Relaxed structures from a DFT study of CH2OH adsorbed on Ru(10-15) precovered with 1.8 PhEt per nm²

They can include metastable forms and reference structures, such as a clean host or a free molecule. Learned potentials proposed many of the starting structures, and made any amorphous part.

A slab (C25H33ORu100), relaxed in rev-vdW-DF2 with the first 50 atoms held:
159
Lattice="14.2115 0 0 -6.4626 11.9131 0 0 0 25" pbc="T T F"
Ru 7.378 0.919 6
Ru 6.086 3.301 6
Ru 4.793 5.684 6
Ru 3.501 8.067 6
Ru 2.208 10.449 6
Ru 0.273 0.148 6.134
Ru -1.02 2.53 6.134
Ru -2.312 4.913 6.134
Ru -3.605 7.296 6.134
Ru -4.897 9.678 6.134
Ru 4.793 1.058 6.803
Ru 3.501 3.441 6.803
Ru 2.208 5.824 6.803
Ru 0.916 8.206 6.803
Ru -0.377 10.589 6.803
Ru 11.899 0.287 6.937
Ru 10.607 2.67 6.937
Ru 9.314 5.053 6.937
Ru 8.022 7.435 6.937
Ru 6.729 9.818 6.937
Ru 2.208 1.198 7.607
Ru 0.916 3.581 7.607
Ru -0.377 5.963 7.607
Ru -1.669 8.346 7.607
Ru -2.962 10.729 7.607
Ru 9.314 0.427 7.741
Ru 8.022 2.81 7.741
Ru 6.729 5.192 7.741
Ru 5.437 7.575 7.741
Ru 4.144 9.957 7.741
Ru -0.377 1.338 8.411
Ru -1.669 3.72 8.411
Ru -2.962 6.103 8.411
Ru -4.254 8.485 8.411
Ru -5.547 10.868 8.411
Ru 6.729 0.567 8.544
Ru 5.437 2.949 8.544
Ru 4.144 5.332 8.544
Ru 2.852 7.714 8.544
Ru 1.559 10.097 8.544
Ru 11.25 1.477 9.214
Ru 9.957 3.86 9.214
Ru 8.665 6.242 9.214
Ru 7.372 8.625 9.214
Ru 6.08 11.008 9.214
Ru 4.144 0.706 9.348
Ru 2.852 3.089 9.348
Ru 1.559 5.471 9.348
Ru 0.267 7.854 9.348
Ru -1.026 10.237 9.348
Ru 8.674 1.627 10.01
Ru 7.379 4 10.013
Ru 6.082 6.385 10.012
Ru 4.789 8.763 10.022
Ru 3.497 11.148 10.008
Ru 1.568 0.846 10.139
Ru 0.275 3.225 10.112
Ru -1.01 5.616 10.124
Ru -2.303 8.001 10.116
Ru -3.603 10.382 10.132
Ru 6.1 1.764 10.783
Ru 4.783 4.132 10.785
Ru 3.497 6.513 10.773
Ru 2.211 8.907 10.771
Ru 0.912 11.288 10.783
Ru 13.189 0.987 10.938
Ru 11.884 3.349 10.949
Ru 9.315 8.131 10.946
Ru 10.584 5.756 10.953
Ru 8.007 10.505 10.974
Ru 3.467 1.901 11.625
Ru 2.174 4.275 11.638
Ru 0.879 6.659 11.614
Ru -0.398 9.035 11.648
Ru -1.689 11.42 11.639
Ru 10.57 1.117 11.718
Ru 9.292 3.505 11.722
Ru 7.991 5.873 11.719
Ru 6.711 8.278 11.698
Ru 5.419 10.636 11.698
Ru 0.917 2.05 12.329
Ru -0.422 4.428 12.316
Ru -1.689 6.771 12.319
Ru -2.949 9.19 12.314
Ru -4.282 11.549 12.345
Ru 7.979 1.241 12.468
Ru 6.707 3.627 12.462
Ru 5.402 5.961 12.461
Ru 4.123 8.393 12.548
Ru 2.783 10.791 12.459
Ru 11.323 4.604 13.071
Ru 5.465 1.402 13.247
Ru 12.553 2.232 13.188
Ru 10.037 6.946 13.171
Ru 8.738 9.322 13.161
Ru 0.291 11 13.217
Ru 7.429 11.771 13.157
Ru 4.186 3.812 13.285
Ru 2.841 6.104 13.273
Ru 1.513 8.613 13.299
H 7.388 6.413 14.645
H 2.921 1.792 14.677
C 4.611 7.636 14.744
C 4.161 8.986 14.697
H 4.567 11.723 14.748
H 9.516 1.736 14.826
C 8.251 7.053 14.848
H 5.683 7.446 14.787
H 4.905 9.779 14.762
C 11.9 0.45 14.91
H -1.781 9.38 14.863
C -0.161 2.151 15.037
C 4.648 2.616 14.983
C 8.055 8.473 15.035
H 5.365 1.689 15.132
H 0.699 2.829 15.068
H -0.323 5.831 15.092
C 2.78 9.28 15.068
C 0.098 0.721 15.169
C 11.626 1.83 15.158
H 10.111 3.34 15.227
C 9.473 6.42 15.19
C 3.735 6.565 15.179
H -3.151 11.459 15.181
C 6.717 11.756 15.186
C -1.456 2.698 15.302
C -3.585 7.255 15.344
H 7.053 8.835 15.269
O 3.327 2.307 15.416
H 9.501 5.352 15.41
C 2.35 6.839 15.429
C 1.897 8.216 15.418
C -3.721 8.675 15.424
C -5.009 9.277 15.362
H 2.536 10.295 15.391
C 10.226 2.27 15.486
H 1.064 0.415 15.574
H -1.58 3.734 15.623
H 4.194 5.682 15.634
H -2.628 6.813 15.624
H 6.759 10.767 15.644
H 5.081 3.322 15.712
C -2.479 9.474 15.726
H -5.14 10.277 15.768
H 1.86 4.797 15.858
H 0.97 8.462 15.942
C -2.69 10.946 16.041
C 0.037 5.939 16.131
C 1.554 5.801 16.195
H -1.726 11.439 16.228
H -0.307 6.914 16.508
H -1.957 8.972 16.562
H -0.437 5.168 16.757
H -3.326 11.097 16.928
C 9.867 2.03 16.956
H 9.941 0.96 17.207
H 8.835 2.355 17.159
H 1.876 5.871 17.255
H 10.541 2.58 17.63
